Relaxed point defects in HgGeTeO6 (P312)

Each is one defect in a periodic cell, named by the atoms that it adds and removes. Nearby atoms may have rearranged, and its site needn't be the most stable one. Unless it was free, the lattice is the bulk crystal's, which may come from another functional.

Te in place of one Ge atom (Ge7Hg8O48Te9, charge +2), relaxed in r2SCAN+rVV10:
72
Lattice="0 0 -9.8842 -5.072 -8.7849 0 -10.1439 0 0" pbc="T T T"
O -11.048 -7.129 -8.491
O -6.031 -7.142 -8.487
O -13.628 -6.05 -8.49
O -8.552 -6.031 -8.458
O -10.781 -4.406 -8.477
O -5.704 -4.389 -8.488
O -3.478 -2.761 -8.459
O -8.545 -2.745 -8.477
O -6.054 -1.616 -8.492
O -0.958 -1.64 -8.478
O -8.256 -0.004 -8.459
O -3.186 -0.049 -8.49
Te -12.591 -7.376 -7.416
Te -7.698 -7.377 -7.414
Te -5.072 -5.86 -7.415
Ge -10.144 -5.829 -7.415
Te -10.143 -2.931 -7.415
Te -5.072 -2.83 -7.416
Ge -7.632 -1.481 -7.415
Ge -2.509 -1.484 -7.415
O -11.737 -6.028 -6.373
O -9.504 -4.407 -6.353
O -6.664 -2.76 -6.371
O -1.596 -2.747 -6.352
O -9.185 -1.64 -6.353
O -1.888 -0.005 -6.371
O -14.257 -7.142 -6.342
O -9.24 -7.13 -6.337
O -6.661 -6.052 -6.341
O -4.441 -4.39 -6.342
O -4.088 -1.618 -6.339
O -6.959 -0.048 -6.339
Hg -12.616 -4.373 -4.866
Hg -7.657 -4.349 -4.866
Hg -10.158 -0.068 -4.866
Hg -5.073 -0.004 -4.862
O -11.091 -7.119 -3.535
O -6.007 -7.128 -3.539
O -8.572 -6.041 -3.536
O -3.505 -6.034 -3.541
O -10.747 -4.411 -3.537
O -5.705 -4.413 -3.539
O -8.559 -2.71 -3.538
O -3.479 -2.734 -3.536
O -6.042 -1.658 -3.537
O -0.983 -1.668 -3.539
O -8.237 -0.013 -3.536
O -3.156 -0.013 -3.534
Te -12.687 -7.318 -2.473
Te -7.6 -7.318 -2.472
Ge -10.144 -5.867 -2.473
Ge -5.072 -5.858 -2.473
Te -10.144 -2.929 -2.473
Te -5.072 -2.938 -2.473
Ge -7.6 -1.461 -2.473
Ge -2.544 -1.46 -2.473
O -9.194 -7.117 -1.409
O -4.135 -7.127 -1.406
O -11.716 -6.039 -1.411
O -6.639 -6.033 -1.407
O -9.541 -4.412 -1.408
O -4.439 -4.414 -1.407
O -6.664 -2.735 -1.409
O -1.584 -2.71 -1.408
O -9.162 -1.666 -1.408
O -4.103 -1.656 -1.41
O -6.989 -0.014 -1.411
O -1.907 -0.014 -1.41
Hg -7.672 -4.375 -0.08
Hg -12.629 -4.349 -0.079
Hg -10.129 -0.067 -0.079
Hg -5.072 -0.001 -0.084

Ge in place of one O atom (Ge9Hg8O47Te8, charge +2), loosely relaxed in r2SCAN+rVV10:
72
Lattice="0 0 -9.8842 -5.072 -8.7849 0 -10.1439 0 0" pbc="T T T"
Hg -10.165 -8.714 -9.856
Hg -8.177 -4.055 -9.855
Ge -5.997 -5.212 -9.764
Hg -12.494 -4.424 -9.829
O -3.271 -2.66 -8.603
O -6.013 -1.475 -8.552
O -8.131 -8.647 -8.529
O -11.047 -6.913 -8.49
O -13.257 -8.646 -8.431
O -5.915 -6.764 -8.449
O -8.508 -5.907 -8.389
O -10.614 -4.244 -8.444
O -8.53 -2.494 -8.425
O -10.987 -1.477 -8.438
O -3.532 -5.87 -8.291
Te -5.019 -2.933 -7.617
Ge -2.496 -1.378 -7.506
Te -12.577 -7.212 -7.386
Te -7.617 -7.233 -7.353
Ge -7.487 -1.321 -7.381
Ge -10.09 -5.713 -7.344
Te -10.074 -2.764 -7.318
Ge -4.931 -5.906 -6.959
O -4.076 -1.635 -6.522
O -11.892 -8.677 -6.36
O -6.93 -8.713 -6.38
O -6.6 -2.632 -6.416
O -9.197 -7.049 -6.318
O -11.662 -5.904 -6.32
O -9.455 -4.273 -6.287
O -1.551 -2.589 -6.349
O -9.071 -1.513 -6.279
O -14.124 -7.199 -6.185
O -6.615 -6.011 -6.215
O -4.455 -4.357 -6.181
Hg -2.517 -4.31 -4.966
Hg -7.528 -4.224 -4.97
Hg -5.029 -0.141 -4.988
Hg -10.193 -0.119 -4.883
O -6.092 -7.244 -3.566
O -10.817 -4.49 -3.594
O -8.617 -2.78 -3.577
O -1.087 -1.732 -3.557
O -11.096 -7.233 -3.535
O -13.649 -6.107 -3.518
O -8.563 -6.087 -3.502
O -5.725 -4.518 -3.474
O -6.082 -1.761 -3.55
O -8.27 -0.082 -3.543
O -3.268 -0.139 -3.513
O -3.523 -2.897 -3.435
Ge -5.084 -6.024 -2.589
Te -12.685 -7.415 -2.472
Te -7.687 -7.444 -2.49
Ge -10.186 -5.943 -2.531
Te -10.222 -2.995 -2.549
Ge -7.656 -1.53 -2.503
Te -5.147 -3.003 -2.442
Ge -2.615 -1.569 -2.41
O -9.64 -4.482 -1.475
O -14.32 -7.243 -1.422
O -9.24 -7.179 -1.39
O -6.591 -6.205 -1.397
O -11.755 -6.097 -1.428
O -11.761 -2.808 -1.409
O -6.748 -2.819 -1.434
O -9.223 -1.768 -1.442
O -4.181 -1.752 -1.366
O -7.023 -0.108 -1.411
O -1.95 -0.1 -1.421
O -4.63 -4.598 -1.225
Hg -10.053 -0.081 -0.022

Ge in place of one O atom (Ge9Hg8O47Te8, charge +4), loosely relaxed in r2SCAN+rVV10:
72
Lattice="0 0 -9.8842 -5.072 -8.7849 0 -10.1439 0 0" pbc="T T T"
Ge -5.574 -5.343 -9.77
Hg -7.898 -4.128 -9.838
O -13.346 -8.727 -8.497
O -8.277 -8.744 -8.487
O -11.119 -6.999 -8.543
O -6.011 -6.953 -8.48
O -8.579 -5.933 -8.472
O -3.709 -5.942 -8.455
O -10.753 -4.307 -8.462
O -6.078 -1.671 -8.529
O -0.992 -1.593 -8.458
O -3.519 -2.713 -8.421
O -8.616 -2.602 -8.441
Te -12.661 -7.274 -7.463
Te -7.702 -7.259 -7.416
Ge -10.177 -5.765 -7.416
Ge -7.647 -1.386 -7.408
Ge -2.519 -1.368 -7.41
Te -10.185 -2.847 -7.342
Te -5.061 -2.719 -7.309
Ge -5.059 -5.997 -7.073
O -11.971 -8.748 -6.443
O -6.953 -8.686 -6.395
O -9.275 -7.058 -6.369
O -11.785 -5.934 -6.409
O -4.59 -4.351 -6.449
O -6.709 -2.713 -6.377
O -6.709 -5.983 -6.312
O -9.55 -4.341 -6.327
O -1.639 -2.641 -6.31
O -9.183 -1.566 -6.319
O -4.088 -1.508 -6.287
O -14.192 -7.19 -6.236
Hg -10.175 -8.709 -4.871
Hg -12.584 -4.361 -4.914
Hg -7.687 -4.372 -4.881
Hg -10.162 -0.11 -4.852
O -6.045 -7.183 -3.555
O -13.565 -6.082 -3.577
O -8.543 -2.742 -3.558
O -11.031 -7.154 -3.487
O -8.51 -6.054 -3.455
O -10.721 -4.456 -3.524
O -5.643 -4.457 -3.535
O -3.441 -2.849 -3.473
O -6.015 -1.697 -3.541
O -0.993 -1.696 -3.528
O -3.186 -0.08 -3.484
O -8.198 -0.036 -3.525
Ge -5.001 -5.957 -2.662
Te -10.133 -2.956 -2.493
Te -5.066 -2.956 -2.475
Ge -7.582 -1.493 -2.492
Te -12.635 -7.364 -2.447
Te -7.614 -7.403 -2.447
Ge -10.113 -5.888 -2.433
Ge -2.536 -1.517 -2.432
O -4.136 -7.155 -1.436
O -11.7 -6.064 -1.391
O -6.488 -6.074 -1.367
O -9.542 -4.425 -1.391
O -6.663 -2.815 -1.429
O -11.698 -2.738 -1.386
O -9.129 -1.717 -1.418
O -4.098 -1.726 -1.374
O -6.956 -0.068 -1.39
O -1.869 -0.051 -1.379
O -9.147 -7.124 -1.338
O -4.462 -4.545 -1.304
Hg -10.158 -8.764 -0.029
Hg -12.489 -4.349 -0.001
Hg -10.1 -0.143 -0.048

Ge in place of one O atom (Ge9Hg8O47Te8, charge +6), loosely relaxed in r2SCAN+rVV10:
72
Lattice="0 0 -9.8842 -5.072 -8.7849 0 -10.1439 0 0" pbc="T T T"
Hg -12.509 -4.162 -9.863
O -4.001 -5.522 -8.756
O -5.963 -6.9 -8.656
O -8.58 -5.891 -8.556
O -8.241 -8.725 -8.508
O -11.113 -7.036 -8.524
O -13.285 -8.753 -8.437
O -10.791 -4.307 -8.42
O -8.588 -2.679 -8.413
O -6.042 -1.71 -8.446
O -0.982 -1.62 -8.428
O -3.493 -2.626 -8.324
Te -7.675 -7.209 -7.507
Ge -10.161 -5.753 -7.442
Ge -7.622 -1.492 -7.369
Ge -2.476 -1.304 -7.363
Te -12.511 -7.43 -7.313
Te -10.171 -2.864 -7.31
Ge -5.022 -5.861 -7.21
Te -4.986 -2.64 -7.159
O -6.851 -8.582 -6.461
O -6.677 -5.869 -6.505
O -14.187 -7.116 -6.42
O -9.221 -7.028 -6.424
O -11.768 -5.959 -6.385
O -4.479 -4.319 -6.402
O -9.563 -4.366 -6.301
O -6.662 -2.758 -6.294
O -1.6 -2.579 -6.256
O -9.158 -1.588 -6.293
O -6.867 -0.086 -6.297
O -4.016 -1.409 -6.171
Hg -7.767 -4.422 -4.884
Hg -12.558 -4.314 -4.894
Hg -10.182 -0.119 -4.871
Hg -10.099 -8.627 -4.796
O -6.123 -7.172 -3.609
O -13.631 -6.132 -3.59
O -5.715 -4.339 -3.638
O -11.094 -7.138 -3.476
O -10.747 -4.465 -3.53
O -8.54 -2.743 -3.541
O -0.995 -1.695 -3.507
O -3.187 -0.094 -3.456
O -8.304 -0.022 -3.452
O -8.566 -6.068 -3.43
O -3.461 -2.856 -3.428
O -6.021 -1.629 -3.449
Ge -5.12 -5.861 -2.892
Te -10.136 -2.975 -2.501
Ge -7.607 -1.491 -2.461
Te -12.667 -7.366 -2.426
Te -7.664 -7.402 -2.414
Ge -10.173 -5.889 -2.397
Te -5.087 -2.935 -2.438
Ge -2.534 -1.52 -2.409
O -4.278 -7.213 -1.368
O -11.808 -6.036 -1.376
O -6.57 -6.003 -1.392
O -4.506 -4.64 -1.406
O -9.608 -4.441 -1.371
O -6.67 -2.829 -1.368
O -11.678 -2.705 -1.362
O -9.116 -1.778 -1.389
O -1.876 -0.031 -1.363
O -9.22 -7.152 -1.326
O -4.078 -1.774 -1.303
O -7.02 -0.052 -1.342
Ge -5.094 -6.049 -0.223
Hg -7.843 -4.196 -0.029
Hg -10.099 -0.385 -0.018
Hg -5.094 -0.053 -0.026

Ge in place of one O atom (Ge9Hg8O47Te8, charge +3, atomic moments summing to 0.8 μB), loosely relaxed in r2SCAN+rVV10:
72
Lattice="0 0 -9.8842 -5.072 -8.7849 0 -10.1439 0 0" pbc="T T T"
Hg -10.166 -8.75 -9.88
Hg -12.486 -4.356 -9.87
Hg -7.916 -4.138 -9.839
Ge -5.585 -5.382 -9.725
O -11.127 -6.951 -8.552
O -13.337 -8.699 -8.484
O -8.243 -8.72 -8.51
O -8.556 -5.928 -8.454
O -10.703 -4.279 -8.473
O -3.396 -2.719 -8.51
O -6.068 -1.563 -8.539
O -5.986 -6.945 -8.418
O -3.723 -5.908 -8.398
O -8.581 -2.576 -8.45
O -0.951 -1.544 -8.444
Te -5.073 -2.874 -7.471
Te -12.652 -7.258 -7.448
Te -7.687 -7.269 -7.395
Ge -10.166 -5.741 -7.412
Ge -7.58 -1.369 -7.401
Ge -2.548 -1.398 -7.442
Te -10.146 -2.811 -7.349
Ge -5.037 -5.971 -6.956
O -11.953 -8.711 -6.422
O -6.999 -8.715 -6.368
O -9.28 -7.058 -6.374
O -11.776 -5.906 -6.411
O -6.686 -2.676 -6.378
O -4.124 -1.61 -6.412
O -6.718 -5.993 -6.261
O -4.514 -4.389 -6.252
O -9.531 -4.32 -6.327
O -1.604 -2.627 -6.325
O -9.145 -1.544 -6.317
O -14.173 -7.225 -6.21
Hg -12.614 -4.326 -4.936
Hg -7.647 -4.297 -4.915
Hg -10.185 -0.131 -4.872
Hg -5.074 -0.035 -4.94
O -6.048 -7.196 -3.57
O -13.588 -6.085 -3.567
O -8.561 -2.74 -3.551
O -11.04 -7.184 -3.506
O -8.517 -6.047 -3.478
O -10.748 -4.456 -3.544
O -5.674 -4.461 -3.513
O -3.466 -2.846 -3.463
O -6.034 -1.704 -3.521
O -1.012 -1.705 -3.533
O -3.204 -0.085 -3.496
O -8.227 -0.044 -3.517
Ge -5.026 -5.963 -2.647
Te -12.643 -7.369 -2.461
Te -7.627 -7.397 -2.465
Ge -10.129 -5.898 -2.47
Te -10.152 -2.967 -2.497
Te -5.083 -2.966 -2.454
Ge -7.603 -1.493 -2.477
Ge -2.554 -1.523 -2.428
O -4.144 -7.157 -1.426
O -9.173 -7.138 -1.364
O -11.716 -6.055 -1.412
O -6.52 -6.102 -1.378
O -9.554 -4.439 -1.412
O -6.685 -2.814 -1.414
O -11.708 -2.745 -1.39
O -9.154 -1.725 -1.414
O -4.115 -1.721 -1.37
O -6.976 -0.063 -1.387
O -1.883 -0.053 -1.403
O -4.479 -4.547 -1.305
Hg -10.096 -0.129 -0.042

Ge in place of one O atom (Ge9Hg8O47Te8, charge +5, atomic moments summing to 0.8 μB), loosely relaxed in r2SCAN+rVV10:
72
Lattice="0 0 -9.8842 -5.072 -8.7849 0 -10.1439 0 0" pbc="T T T"
Hg -10.153 -8.742 -9.88
Hg -12.441 -4.221 -9.877
Hg -7.849 -4.231 -9.866
O -5.986 -6.669 -8.552
O -3.726 -5.842 -8.601
O -13.375 -8.706 -8.494
O -8.205 -8.677 -8.528
O -11.138 -6.977 -8.54
O -8.595 -5.881 -8.458
O -3.423 -2.644 -8.49
O -6.09 -1.531 -8.538
O -10.752 -4.282 -8.437
O -8.596 -2.631 -8.437
O -0.974 -1.571 -8.407
Te -5.071 -2.796 -7.467
Te -12.652 -7.305 -7.441
Te -7.74 -7.22 -7.401
Ge -10.215 -5.738 -7.401
Ge -7.619 -1.399 -7.412
Ge -2.543 -1.35 -7.407
Te -10.16 -2.839 -7.313
Ge -5.061 -5.877 -7.058
O -12.005 -8.74 -6.397
O -6.953 -8.642 -6.407
O -9.315 -7.05 -6.376
O -11.849 -5.903 -6.43
O -4.47 -4.348 -6.351
O -6.678 -2.679 -6.379
O -4.134 -1.541 -6.387
O -14.236 -7.168 -6.333
O -6.716 -5.968 -6.314
O -9.583 -4.345 -6.286
O -1.618 -2.587 -6.294
O -9.153 -1.561 -6.306
Hg -12.614 -4.29 -4.931
Hg -7.681 -4.303 -4.932
Hg -10.181 -0.123 -4.895
Hg -5.088 -0.026 -4.91
O -6.082 -7.202 -3.572
O -10.764 -4.463 -3.551
O -8.539 -2.739 -3.563
O -11.032 -7.177 -3.509
O -13.613 -6.117 -3.52
O -5.675 -4.396 -3.507
O -1.007 -1.693 -3.537
O -3.221 -0.087 -3.462
O -8.265 -0.029 -3.472
O -8.507 -6.032 -3.442
O -3.459 -2.883 -3.384
O -6.013 -1.686 -3.449
Ge -5.094 -5.926 -2.767
Te -12.606 -7.377 -2.455
Ge -10.134 -5.884 -2.452
Te -10.141 -2.972 -2.531
Ge -7.595 -1.502 -2.465
Te -7.648 -7.4 -2.431
Te -5.081 -2.951 -2.375
Ge -2.543 -1.512 -2.422
O -11.745 -6.056 -1.399
O -9.58 -4.432 -1.408
O -6.685 -2.838 -1.35
O -11.663 -2.687 -1.379
O -9.123 -1.763 -1.428
O -6.991 -0.062 -1.364
O -1.88 -0.039 -1.377
O -4.225 -7.206 -1.323
O -9.185 -7.119 -1.332
O -6.479 -6.07 -1.331
O -4.086 -1.733 -1.303
O -4.469 -4.628 -1.195
Ge -4.971 -6.075 -0.099
Hg -10.135 -0.387 -0.042

Ge in place of one Hg atom (Ge9Hg7O48Te8, charge +2), loosely relaxed in r2SCAN+rVV10:
72
Lattice="0 0 -9.8842 -5.072 -8.7849 0 -10.1439 0 0" pbc="T T T"
O -5.907 -7.332 -8.647
O -3.505 -6.013 -8.57
O -8.524 -2.74 -8.557
O -10.981 -1.453 -8.642
O -8.469 0.001 -8.649
O -3.181 -0.03 -8.556
O -11.102 -7.117 -8.546
O -8.568 -6.059 -8.544
O -10.755 -4.389 -8.538
O -5.671 -4.409 -8.515
O -3.48 -2.706 -8.51
O -6.054 -1.664 -8.513
Te -7.604 -7.353 -7.518
Te -12.707 -7.303 -7.523
Ge -5.035 -5.853 -7.497
Te -10.112 -2.909 -7.511
Ge -7.621 -1.494 -7.491
Ge -2.55 -1.435 -7.488
Ge -10.141 -5.855 -7.448
Te -5.067 -2.926 -7.421
O -6.609 -6.068 -6.532
O -1.574 -2.686 -6.52
O -7.022 -0.02 -6.533
O -9.191 -7.146 -6.417
O -4.132 -7.131 -6.433
O -11.737 -6.032 -6.421
O -9.494 -4.388 -6.413
O -4.404 -4.415 -6.387
O -6.687 -2.757 -6.384
O -9.179 -1.632 -6.425
O -4.114 -1.607 -6.382
O -1.893 -0.012 -6.425
Hg -10.143 -8.761 -4.947
Hg -12.655 -4.408 -4.948
Hg -7.629 -4.408 -4.947
Hg -10.142 -0.002 -4.947
O -11.092 -7.156 -3.479
O -6.008 -7.141 -3.467
O -8.55 -6.04 -3.476
O -10.789 -4.392 -3.472
O -5.738 -4.419 -3.511
O -3.452 -2.764 -3.507
O -6.029 -1.617 -3.51
O -0.963 -1.643 -3.461
O -8.25 -0.022 -3.469
O -3.533 -6.083 -3.371
O -8.565 -2.696 -3.361
O -3.121 -0.028 -3.359
Te -5.073 -2.933 -2.472
Te -12.681 -7.363 -2.38
Te -7.577 -7.309 -2.374
Ge -10.144 -5.863 -2.446
Ge -5.105 -5.86 -2.406
Te -10.172 -2.915 -2.372
Ge -2.522 -1.501 -2.399
Ge -7.589 -1.44 -2.402
O -11.721 -6.065 -1.355
O -4.468 -4.42 -1.385
O -6.659 -2.711 -1.379
O -4.088 -1.671 -1.378
O -9.18 -7.123 -1.348
O -6.636 -6.015 -1.337
O -9.533 -4.399 -1.347
O -1.618 -2.745 -1.326
O -6.96 -0.036 -1.335
O -14.377 -7.337 -1.249
O -9.306 -1.455 -1.244
O -1.671 -0.003 -1.242
Hg -7.585 -4.381 -0.004
Hg -2.556 -4.381 -0.004
Ge -10.142 -0.001 -0.009
Hg -5.07 -0.029 -0.005

Te in place of one Hg atom (Ge16Hg15O96Te17, charge +2), relaxed in r2SCAN+rVV10:
144
Lattice="-7.608 4.3925 -9.8842 7.608 -4.3925 -9.8842 -12.6799 -4.3925 0" pbc="T T T"
O -10.885 -4.392 -18.457
O -8.553 -2.742 -18.391
O -6.04 -1.656 -18.362
Te -10.147 -2.898 -17.344
Te -5.064 -2.93 -17.294
Ge -7.602 -1.469 -17.301
Ge -2.555 -1.454 -17.331
O -9.552 -4.409 -16.338
O -11.748 -2.743 -16.302
O -1.585 -2.704 -16.324
O -9.186 -1.648 -16.258
O -4.102 -1.629 -16.254
O 0.955 -1.622 -16.295
O -1.882 -0.015 -16.295
O -6.671 -2.744 -16.241
O -6.972 -0.024 -16.226
Hg -12.672 -4.381 -14.832
Hg -7.626 -4.38 -14.835
Hg -2.538 -4.391 -14.825
Hg -5.089 0.009 -14.819
O -0.968 -1.647 -13.457
O -8.56 -6.04 -13.41
O -10.758 -4.411 -13.444
O -5.712 -4.415 -13.398
O -0.648 -4.414 -13.429
O -3.474 -2.75 -13.43
O -13.629 -2.725 -13.446
O -8.536 -2.733 -13.425
O 1.609 -2.745 -13.433
O -16.186 -1.631 -13.411
O -11.108 -1.644 -13.438
O -6.029 -1.634 -13.409
O -8.238 -0.003 -13.394
O -3.181 -0.009 -13.433
O -6.028 1.691 -13.319
Te -10.142 -2.931 -12.373
Te -5.067 -2.932 -12.356
Te 0 -2.924 -12.384
Ge -12.679 -1.467 -12.376
Ge -7.6 -1.464 -12.351
Ge -2.532 -1.461 -12.384
Ge 2.535 -1.465 -12.365
Te -2.534 1.463 -12.367
Te -7.607 -7.298 -12.323
Ge -5.097 -5.841 -12.32
Ge -17.726 -1.453 -12.326
Te -7.633 1.455 -12.311
O -1.583 -6.037 -11.264
O -9.515 -4.409 -11.308
O -4.441 -4.413 -11.274
O 0.61 -4.402 -11.31
O -11.74 -2.739 -11.316
O -6.657 -2.724 -11.288
O -1.588 -2.719 -11.32
O 3.479 -2.737 -11.277
O -4.088 -1.655 -11.307
O -14.246 -1.648 -11.309
O -9.175 -1.65 -11.303
O 0.963 -1.64 -11.32
O -12.06 -0.019 -11.302
O -6.973 -0.003 -11.261
O -1.9 -0.016 -11.318
O -4.13 1.661 -11.285
O -4.177 -7.235 -11.197
O -6.642 -6.032 -11.243
O -17.116 -0.023 -11.243
O -9.213 1.661 -11.236
O -6.703 2.841 -11.203
Hg -12.678 -4.392 -9.883
Hg 2.475 -4.391 -9.887
Hg -7.641 -4.337 -9.879
Hg -2.504 -4.323 -9.889
Hg -10.184 -0.059 -9.878
Hg -15.151 -0.016 -9.878
Hg -5.028 -0.045 -9.887
O -5.969 -7.213 -8.561
O -8.512 2.83 -8.557
O -8.568 -6.037 -8.494
O -3.506 -6.024 -8.534
O -5.706 -4.403 -8.494
O -0.621 -4.405 -8.464
O 4.442 -4.411 -8.526
O -8.562 -2.719 -8.455
O -3.477 -2.722 -8.465
O 1.598 -2.732 -8.46
O -16.187 -1.646 -8.485
O -6.047 -1.642 -8.473
O -0.961 -1.639 -8.451
O -13.291 -0.024 -8.458
O -8.245 -0.005 -8.498
O -3.16 -0.015 -8.46
O -11.078 1.658 -8.491
O -6.007 1.66 -8.524
O -10.776 -4.406 -8.447
O -13.616 -2.736 -8.449
O -11.119 -1.658 -8.445
Ge -5.054 -5.835 -7.452
Ge -10.141 -5.856 -7.403
Te -15.215 -2.927 -7.402
Te -10.147 -2.93 -7.381
Te -5.078 -2.922 -7.414
Te 0.004 -2.927 -7.394
Te 5.055 -2.942 -7.449
Ge -12.681 -1.468 -7.382
Ge -7.614 -1.457 -7.408
Ge -2.533 -1.462 -7.392
Te -7.591 1.457 -7.449
Ge -5.072 2.9 -7.443
O -6.622 -6.057 -6.444
O -4.439 -4.411 -6.371
O -6.674 -2.737 -6.352
O 3.489 -2.745 -6.36
O -6.976 0 -6.369
O -4.145 1.658 -6.358
O -9.496 -4.413 -6.334
O -11.738 -2.731 -6.309
O -1.593 -2.734 -6.33
O 0.979 -1.654 -6.323
O -14.265 -1.632 -6.334
O -9.182 -1.626 -6.334
O -4.113 -1.643 -6.34
O -12.036 -0.008 -6.335
O -1.919 -0.009 -6.323
Hg -7.588 -4.398 -4.948
Hg -2.537 -4.391 -4.942
Hg -5.058 -0.013 -4.936
Hg -0.006 -0.012 -4.937
O -10.795 -4.408 -3.471
O -5.705 -4.4 -3.542
O -13.608 -2.752 -3.473
O -8.559 -2.743 -3.512
O -3.471 -2.734 -3.512
O -6.039 -1.636 -3.53
O -0.962 -1.629 -3.47
O -11.133 -1.671 -3.429
O -3.139 -0.021 -3.444
Te -5.079 -2.925 -2.469
Ge -7.616 -1.462 -2.472
Te -10.124 -2.943 -2.431
Ge -2.544 -1.487 -2.434
O -6.672 -2.727 -1.408
O -4.11 -1.639 -1.39
O -1.809 -0.002 -1.33
Te -12.668 -4.388 -0.004

Ge in place of one Te atom (Ge17Hg16O96Te15, charge -2), loosely relaxed in r2SCAN+rVV10:
144
Lattice="-7.608 4.3925 -9.8842 7.608 -4.3925 -9.8842 -12.6799 -4.3925 0" pbc="T T T"
Hg -12.552 -4.356 -19.697
O -10.761 -4.392 -18.35
O -8.569 -2.733 -18.348
O -6.047 -1.644 -18.348
Ge -10.144 -2.931 -17.298
Te -5.085 -2.925 -17.295
Ge -7.681 -1.508 -17.296
Ge -2.53 -1.459 -17.301
O -9.527 -4.393 -16.249
O -11.719 -2.735 -16.247
O -6.65 -2.73 -16.215
O -1.595 -2.741 -16.244
O -9.189 -1.665 -16.248
O 0.962 -1.664 -16.219
O -4.096 -1.648 -16.238
O -6.976 -0.026 -16.245
O -1.908 -0.014 -16.239
Hg -7.74 -4.372 -14.899
Hg -12.592 -4.299 -14.897
Hg -10.114 -0.133 -14.898
Hg -2.532 -4.374 -14.841
Hg -5.078 -0.01 -14.846
O -8.575 -6.046 -13.384
O -10.776 -4.415 -13.361
O -5.741 -4.396 -13.441
O -0.621 -4.399 -13.44
O -13.618 -2.742 -13.378
O -8.561 -2.74 -13.37
O -3.484 -2.723 -13.432
O 1.602 -2.737 -13.394
O -11.118 -1.656 -13.36
O -16.181 -1.649 -13.423
O -6.053 -1.633 -13.41
O -0.953 -1.614 -13.409
O -8.248 -0.023 -13.396
O -3.175 -0.008 -13.403
O -6.014 1.648 -13.428
Ge -5.079 -5.847 -12.399
Te -5.082 -2.929 -12.373
Te -0.011 -2.925 -12.356
Ge -2.537 -1.466 -12.355
Te -7.606 1.46 -12.356
Ge -5.077 2.932 -12.378
Te -10.151 -2.937 -12.304
Te 5.081 -2.942 -12.339
Ge -12.694 -1.467 -12.312
Ge -7.616 -1.465 -12.333
Ge 2.541 -1.478 -12.32
Te -2.543 1.469 -12.338
O -4.128 -7.117 -11.351
O -1.567 -6.034 -11.351
O -6.631 -6.035 -11.305
O -4.437 -4.41 -11.332
O 0.633 -4.416 -11.317
O -1.617 -2.764 -11.302
O 3.486 -2.757 -11.267
O -6.665 -2.737 -11.288
O 0.961 -1.66 -11.271
O -14.282 -1.62 -11.27
O -9.181 -1.642 -11.255
O -4.119 -1.643 -11.308
O -17.126 -0.005 -11.342
O -12.052 -0.008 -11.279
O -6.973 -0.012 -11.284
O -1.922 -0.017 -11.279
O -9.196 1.653 -11.29
O -4.151 1.662 -11.301
O -6.643 2.758 -11.316
O -9.508 -4.419 -11.25
O -11.751 -2.739 -11.244
Hg -7.573 -4.407 -9.866
Hg 2.512 -4.418 -9.868
Hg -10.149 0.014 -9.866
Hg -5.068 0.006 -9.865
Hg -0.016 -0.016 -9.87
Hg -2.575 -4.52 -9.813
Hg -15.303 0.1 -9.811
O -6.032 -7.12 -8.496
O -3.495 -6.06 -8.466
O -8.58 -6.034 -8.472
O -10.78 -4.407 -8.47
O -5.7 -4.418 -8.463
O -0.616 -4.397 -8.493
O 4.429 -4.404 -8.472
O -13.616 -2.748 -8.466
O -8.549 -2.741 -8.476
O -3.479 -2.737 -8.472
O 1.598 -2.729 -8.471
O -16.178 -1.666 -8.496
O -6.04 -1.653 -8.474
O -11.109 -1.648 -8.472
O -0.962 -1.644 -8.467
O -13.305 -0.018 -8.473
O -8.235 -0.016 -8.472
O -3.159 -0.025 -8.473
O -11.09 1.665 -8.471
O -6.003 1.658 -8.466
O -8.576 2.742 -8.479
Te -7.599 -7.317 -7.416
Ge -4.999 -5.902 -7.414
Te -10.142 -2.931 -7.414
Te -5.072 -2.943 -7.411
Te -0.001 -2.946 -7.411
Ge -12.686 -1.463 -7.413
Ge -7.608 -1.468 -7.416
Ge -2.539 -1.477 -7.41
Ge 2.536 -1.465 -7.411
Ge -17.752 -1.383 -7.416
Te -7.596 1.47 -7.416
Te -2.547 1.469 -7.416
O -6.635 -6.037 -6.364
O -9.511 -4.407 -6.351
O -11.737 -2.736 -6.354
O -6.674 -2.734 -6.355
O 3.48 -2.731 -6.353
O -14.247 -1.65 -6.353
O -9.183 -1.642 -6.358
O -4.118 -1.638 -6.354
O 0.966 -1.648 -6.355
O -12.039 -0.016 -6.36
O -6.983 -0.023 -6.356
O -1.917 -0.017 -6.355
O -4.138 1.662 -6.363
O -4.459 -4.399 -6.332
O -1.593 -2.733 -6.349
Hg -7.58 -4.419 -4.961
Hg -5.064 0.03 -4.959
Hg -0.017 -0.007 -4.961
O -10.779 -4.41 -3.573
O -8.538 -2.737 -3.577
O -11.114 -1.635 -3.583
O -6.016 -1.645 -3.559
O -5.699 -4.422 -3.522
O -3.449 -2.769 -3.532
O -13.63 -2.74 -3.548
O -0.96 -1.652 -3.537
O -3.163 -0.024 -3.522
Te -10.143 -2.922 -2.524
Te -5.057 -2.934 -2.488
Ge -7.595 -1.467 -2.507
Ge -2.525 -1.474 -2.471
O -6.662 -2.733 -1.443
O -4.1 -1.646 -1.42
O -1.865 -0.025 -1.411
